Relaxed surfaces of Ca2SmTaO6 (P21)

Miller indices refer to the conventional cell with roughly a = 5.6 Å, b = 5.8 Å, c = 8.1 Å, beta = 90.4°. A slab's termination, or an adsorbate's site, needn't be the most stable one. Unless it was free, the lattice is the bulk crystal's, which may come from another functional.

A (001) slab (8 Ca, 24 O, 4 Sm and 4 Ta atoms), relaxed in r2SCAN with the first 17 atoms held:
40
Lattice="5.5773 0 0 0 5.8591 0 0 0 30.4236" pbc="T T F"
Sm 1.218 0.355 12.045
Sm 4.237 3.285 11.953
O 3.418 5.524 12.122
O 5.08 1.617 13.387
O 0.092 4.763 13.496
Ca 1.325 2.932 14.088
Ta 4.06 5.844 14.057
O 2.382 0.935 14.341
O 3.208 4.143 14.578
O 4.729 0.373 15.845
Ca 1.343 5.556 15.994
Ca 4.051 2.627 16.119
O 0.666 3.303 16.268
O 2.186 1.213 17.535
O 3.012 3.865 17.773
Ca 4.069 0.002 18.025
Ta 1.335 2.915 18.056
O 4.708 0.376 7.808
O 0.864 3.282 8.14
Ca 1.118 5.555 8.126
Ca 4.337 2.474 8.188
O 2.186 1.142 9.532
O 3.159 3.772 9.703
Ta 1.442 2.902 9.942
Ca 4.075 5.826 9.908
O 5.331 1.878 10.45
O 0.43 4.589 10.538
O 2.021 2.609 11.902
O 5.311 1.801 18.67
O 0.29 4.529 18.716
O 1.965 2.632 20.019
Sm 4.217 3.226 20.147
Sm 1.079 0.382 20.191
O 3.319 5.533 20.161
O 5.571 4.718 21.526
O 5.081 1.536 21.595
Ta 3.846 5.821 21.943
Ca 1.341 3.018 22.305
O 2.338 0.971 22.356
O 3.246 4.159 22.576

A (100) slab (8 Ca, 24 O, 4 Sm and 4 Ta atoms), relaxed in r2SCAN:
40
Lattice="5.8591 0 0 0 8.1154 0 0 0 26.287" pbc="T T F"
O 5.2 1.747 8.01
O 4.419 6.629 8.133
O 3.286 4.166 8.628
Ca 5.653 3.785 8.727
Ca 3.118 1.938 8.841
Sm 0.166 8.062 8.894
Ta 3.01 5.96 9.175
O 1.053 5.685 9.394
O 2.476 7.948 9.55
O 1.102 2.433 10.2
O 4.125 2.362 10.856
O 3.684 5.771 10.902
O 5.516 0.068 11.06
Ca 0.03 5.983 11.63
Ta 5.845 2.04 11.73
Ca 2.616 3.795 11.706
Sm 3.249 8.094 11.873
O 0.269 3.844 12.394
O 1.602 1.386 12.781
O 1.777 6.632 12.973
O 4.706 1.4 13.313
O 4.532 6.645 13.506
O 3.199 4.187 13.893
Sm 0.32 8.053 14.414
Ca 5.545 4.237 14.581
Ta 2.915 5.992 14.557
Ca 2.96 2.049 14.657
O 2.586 7.964 15.227
O 0.754 2.261 15.385
O 1.196 5.67 15.431
O 4.031 5.599 16.087
O 5.406 0.084 16.737
O 3.983 2.347 16.893
Ta 0.08 2.071 17.112
Ca 0.189 6.094 17.446
Sm 3.096 8.086 17.393
Ca 2.723 4.247 17.56
O 0.357 3.866 17.659
O 1.49 1.403 18.154
O 2.271 6.284 18.277

A (101) slab (12 Ca, 36 O, 6 Sm and 6 Ta atoms), relaxed in r2SCAN:
60
Lattice="5.8591 0 0 0 9.8816 0 0 0 29.1204" pbc="T T F"
Ca 3.093 0.521 8.219
O 4.63 8.657 8.289
O 3.337 2.735 8.491
O 0.959 0.617 8.806
O 1.811 5.273 8.943
Ca 5.585 2.6 9.083
Sm 3.398 6.966 9.124
O 4.594 5.013 9.461
Ta 2.901 3.978 9.868
Ta 5.781 9.271 9.888
O 4.322 0.675 10.043
O 1.557 7.994 10.053
O 1.245 3.16 10.592
O 4.773 7.705 10.802
Sm 0.415 5.873 10.907
O 3.855 3.067 11.342
O 2.674 5.515 11.436
Ca 2.59 1.162 11.451
O 0.495 0.187 11.621
Ca 2.917 7.694 12.231
Ca 5.803 2.438 12.329
O 5.574 4.755 12.849
O 0.958 7.193 13.195
O 3.349 9.733 13.181
Sm 3.281 4.285 13.333
Ca 5.603 9.118 13.533
O 1.895 2.334 13.563
O 4.14 6.877 14.012
O 4.566 2.135 14.211
Ta 0.025 5.985 14.414
Ta 2.954 1.049 14.706
O 1.636 4.899 14.909
O 1.21 0.157 15.108
O 4.825 4.7 15.557
Ca 2.673 7.797 15.588
Sm 0.352 2.749 15.787
O 0.419 7.182 15.939
O 3.887 9.722 15.925
O 2.645 2.279 16.272
Ca 2.874 4.596 16.792
Ca 5.846 9.221 16.889
O 3.424 6.847 17.5
O 5.603 1.519 17.685
Ca 5.52 5.872 17.67
O 0.926 3.967 17.778
Sm 3.344 1.161 18.213
O 1.843 9.211 18.318
O 4.174 3.874 18.528
O 1.393 6.359 19.077
O 4.487 8.922 19.067
Ta 2.852 7.645 19.233
Ta 5.83 3.056 19.253
O 1.664 2.021 19.659
Sm 0.468 0.068 19.997
Ca 2.655 4.434 20.038
O 4.74 1.761 20.178
O 3.889 6.417 20.314
O 0.407 4.299 20.629
O 1.7 8.259 20.832
Ca 0.164 6.513 20.901

A (011) slab (24 Ca, 72 O, 12 Sm and 12 Ta atoms), relaxed in r2SCAN with the first 44 atoms held:
120
Lattice="10.0094 0 0 -0.0679 11.1544 0 0 0 29.7814" pbc="T T F"
Ca 8.546 1.438 12.48
Ca 8.512 7.016 12.48
Ca 3.427 4.212 12.551
Ca 3.393 9.789 12.551
O 9.641 3.328 13.175
O 9.607 8.905 13.175
Ca 1.618 1.475 13.493
O 6.551 2.138 13.501
Ca 1.584 7.052 13.493
O 6.517 7.715 13.501
O 4.971 5.455 13.689
O 4.938 11.032 13.689
O 3.75 2.331 13.82
O 3.716 7.908 13.82
Sm 7.004 4.341 14.016
Sm 6.97 9.918 14.016
O 1.872 4.862 14.128
O 1.838 10.44 14.128
O 9.145 0.208 14.312
O 9.111 5.785 14.312
Ta 5.173 1.488 14.894
Ta 0.199 4.183 14.86
Ta 5.139 7.065 14.894
Ta 0.165 9.76 14.86
O 0.996 2.51 15.464
O 0.962 8.087 15.464
O 8.456 3.531 15.733
O 8.422 9.108 15.733
O 6.678 0.477 15.825
O 5.489 3.168 15.83
Ca 3.418 4.194 15.795
O 6.645 6.054 15.825
O 5.455 8.745 15.83
Ca 3.384 9.771 15.795
O 3.955 0.811 16.256
Sm 8.811 1.333 16.338
O 3.921 6.389 16.256
Sm 8.777 6.91 16.338
O 0.605 5.205 16.576
O 0.571 10.783 16.576
Ca 1.966 1.459 17.231
Ca 1.932 7.037 17.231
Ca 6.856 4.233 17.301
Ca 6.822 9.81 17.301
O 3.142 9.14 7.715
Ca 1.025 9.333 7.774
Ca 4.544 7.59 8.391
O 6.57 8.669 8.374
O 5.975 3.344 8.602
O 3.011 1.857 8.727
O 2.675 6.08 8.848
Ca 7.851 1.53 8.862
Ca 8.147 7.063 8.949
O 0.326 7.775 9.131
Sm 3.731 10.788 9.076
O 0.025 2.248 9.193
Sm 3.697 3.96 9.253
O 8.355 4.896 9.335
O 8.438 10.511 9.309
O 1.384 10.844 9.27
O 5.946 0.312 9.513
O 5.67 5.918 9.579
Ta 1.51 1.512 10.008
Ta 6.825 9.735 9.962
Ta 6.731 4.275 10.068
Ta 1.69 6.926 10.305
O 4.885 9.002 10.512
O 7.584 2.633 10.799
O 2.042 3.259 10.845
O 7.65 8.188 10.816
Ca 9.784 3.968 10.891
Ca -0.021 9.814 10.943
O 4.974 3.579 11.065
O 3.33 0.528 11.183
O 1.917 8.535 11.259
O 0.409 6.099 11.405
O 3.163 6.178 11.445
O 0.537 0.862 11.593
Sm 5.421 1.346 11.595
Sm 5.32 6.916 11.639
O 7.093 10.743 11.842
O 7.124 5.266 11.874
O 2.86 3.386 18.046
O 3.332 8.904 17.953
Ca 5.033 1.629 18.133
O 9.957 7.69 18.24
O 9.93 2.155 18.336
Ca 4.988 7.063 18.256
O 8.301 11.076 18.454
O 8.409 5.38 18.553
Sm 0.495 4.283 18.654
O 7.148 7.857 18.743
O 7.088 2.391 18.807
O 5.273 4.797 18.845
O 2.512 0.198 18.947
Sm 0.312 9.929 18.861
O 2.788 5.959 19.026
O 5.306 10.759 19.225
Ta 3.629 4.267 19.74
Ta 3.588 9.817 19.661
Ta 8.54 1.404 19.805
Ta 8.76 7.054 19.755
O 4.327 2.511 20.262
Ca 6.943 4.34 20.286
O 1.917 9.037 20.317
O 4.552 8.287 20.375
Ca 6.843 9.444 20.423
O 0.122 0.49 20.492
O 0.468 6.193 20.45
O 8.929 8.75 20.533
O 1.773 3.684 20.604
Sm 2.089 1.393 20.747
O 8.803 3.104 20.796
Sm 2.576 7.012 20.932
O 7.478 0.479 21.091
O 8.003 6.025 21.233
Ca 5.418 0.978 21.285
O 3.963 5.226 21.341
O 3.548 10.985 21.387
Ca 9.808 4.688 21.815

A (11-2) slab (16 Ca, 48 O, 8 Sm and 8 Ta atoms), relaxed in r2SCAN with the first 33 atoms held:
80
Lattice="8.0892 0 0 0.4404 11.4202 0 0 0 26.5564" pbc="T T F"
O 1.212 8.198 11.13
O 3.237 6.205 11.256
O 2.992 1.442 11.746
Ca 3.311 9.14 11.692
Ca 7.3 9.092 11.822
Ta 1.107 0.694 11.943
Ca 5.201 0.652 11.945
Ta 1.392 6.397 11.854
Ca 5.411 6.455 11.868
O 7.817 11.352 11.914
Sm 3.619 3.699 11.988
Sm 7.505 3.751 12.171
O 7.589 6.294 12.547
O 1.602 4.54 12.728
O 2.29 10.691 13.047
O 5.677 2.591 13.061
O 4.991 8.351 13.085
O 0.638 1.808 13.471
O 4.676 5.083 13.625
O 1.871 7.233 13.65
O 5.456 11.04 14
O 7.48 9.047 14.126
Ca 7.115 0.562 14.563
O 7.236 4.285 14.616
Ca 3.015 0.514 14.692
Ta 5.636 9.24 14.724
Ca 1.566 9.298 14.738
O 3.531 2.774 14.785
Ca 1.356 3.495 14.815
Ta 5.351 3.536 14.813
Sm 7.863 6.541 14.858
Sm 3.659 6.594 15.041
O 3.743 9.136 15.417
O 1.326 1.516 8.134
O 4.748 10.815 8.084
O 1.256 6.96 8.15
O 5.198 5.305 8.254
O 7.048 3.25 8.412
Ca 7.386 6.331 8.82
Ca 1.14 3.59 8.899
Ca 3.251 6.392 8.874
Ca 1.393 9.013 8.925
O 7.335 10.015 8.913
Sm 7.525 0.857 9.118
Sm 3.132 0.92 9.239
Ta 5.375 3.679 9.166
O 3.707 8.546 9.243
Ta 5.428 9.476 9.213
O 3.396 3.467 9.438
O 5.382 1.722 9.796
O 6.223 7.798 10.065
O 1.9 11.082 10.249
O 0.604 5.286 10.426
O 0.417 2.224 10.774
O 5.11 10.282 10.843
O 5.689 4.403 10.874
O 5.845 7.419 15.668
O 1.316 11.313 15.752
O 6.165 2.133 15.884
O 1.791 5.393 15.905
O 4.842 4.733 16.291
O 6.111 10.179 16.481
O 0.781 7.944 16.626
O 3.211 0.419 17.268
O 1.218 2.384 17.273
O 3.299 7.168 17.417
Ta 1.226 0.456 17.487
Ta 1.541 6.208 17.571
Ca 5.414 0.919 17.665
Ca 3.398 3.4 17.688
Ca 7.216 3.43 17.67
O 7.743 5.737 17.7
Sm 3.986 9.371 17.672
Ca 5.546 6.4 17.843
Sm 7.662 9.38 17.913
O 7.518 0.31 18.178
O 1.93 10.138 18.388
O 5.316 2.886 18.546
O 5.806 8.493 18.709
O 2.221 5.019 18.761

A (112) slab (16 Ca, 48 O, 8 Sm and 8 Ta atoms), relaxed in r2SCAN with the first 31 atoms held:
80
Lattice="8.0892 0 0 -0.3564 11.4825 0 0 0 26.9846" pbc="T T F"
O 7.124 5.713 11.801
Ca 6.944 8.018 11.836
O 3.387 4.423 11.896
Ca 2.955 8.148 11.883
Ta 5.279 5.116 11.997
Ca 1.041 10.766 11.962
Ta 5.036 10.769 12.003
Ca 1.21 5.102 12.055
Sm 7.547 1.929 12.207
Sm 3.661 2.112 12.154
O 5.758 3.324 12.84
O 6.922 10.969 12.751
O 1.644 1.376 12.998
O 4.568 9.245 13.125
O 1.934 6.8 13.44
O 4.718 0.481 13.545
O 5.099 5.848 13.793
O 1.517 9.659 13.905
O 0.789 3.893 13.956
O 7.461 7.935 14.097
O 3.279 2.855 14.656
Ca 3.099 5.16 14.691
Ca 7.199 5.29 14.738
O 7.631 1.565 14.751
Ca 5.285 7.908 14.817
Ca 5.453 2.244 14.91
Ta 1.434 2.258 14.852
Ta 1.191 7.911 14.858
Sm 7.549 10.737 15.009
Sm 3.345 10.554 15.062
O 3.076 8.111 15.606
O 1.704 0.791 7.904
O 1.47 3.862 8.289
O 0.532 9.485 8.346
O 4.851 11.122 8.329
O 7.359 2.328 8.616
Ca 2.733 10.629 8.671
Ca 7.021 11.024 8.838
Ca 5.208 1.762 9.011
O 7.278 7.104 8.997
O 2.861 8.183 8.975
Ta 1.145 2.062 9.085
Ca 5.127 8.167 9.189
Ta 0.951 7.953 9.296
Sm 7.585 4.748 9.363
Sm 3.139 4.638 9.553
O 3.079 2.354 9.887
O 5.405 4.288 10.026
O 1.459 6.077 10.01
O 0.573 0.697 10.416
O 5.904 9.65 10.64
O 0.567 3.384 10.825
O 0.841 8.646 11.029
O 5.615 1.072 11.133
O 4.683 6.785 11.081
O 3.231 10.628 11.21
O 1.888 0.407 15.754
O 5.557 9.99 15.861
O 0.774 6.375 15.961
O 6.068 3.936 16.176
O 0.431 9.139 16.426
O 5.796 6.778 16.647
O 1.302 2.936 16.728
O 5.066 0.997 16.842
O 3.574 5.036 17.022
Ca 3.605 2.707 17.237
Ca 7.127 2.453 17.501
Ta 5.397 10.741 17.568
O 7.498 0.105 17.701
O 3.453 10.253 17.689
Ca 1.228 10.752 17.73
Ca 1.448 5.184 17.775
Ta 5.47 5.076 17.876
Sm 7.504 7.581 17.926
Sm 3.668 7.791 17.914
O 7.377 5.244 18.299
O 5.225 3.354 18.642
O 1.608 7.356 18.559
O 5.839 9.204 18.568
O 4.878 6.344 19.127
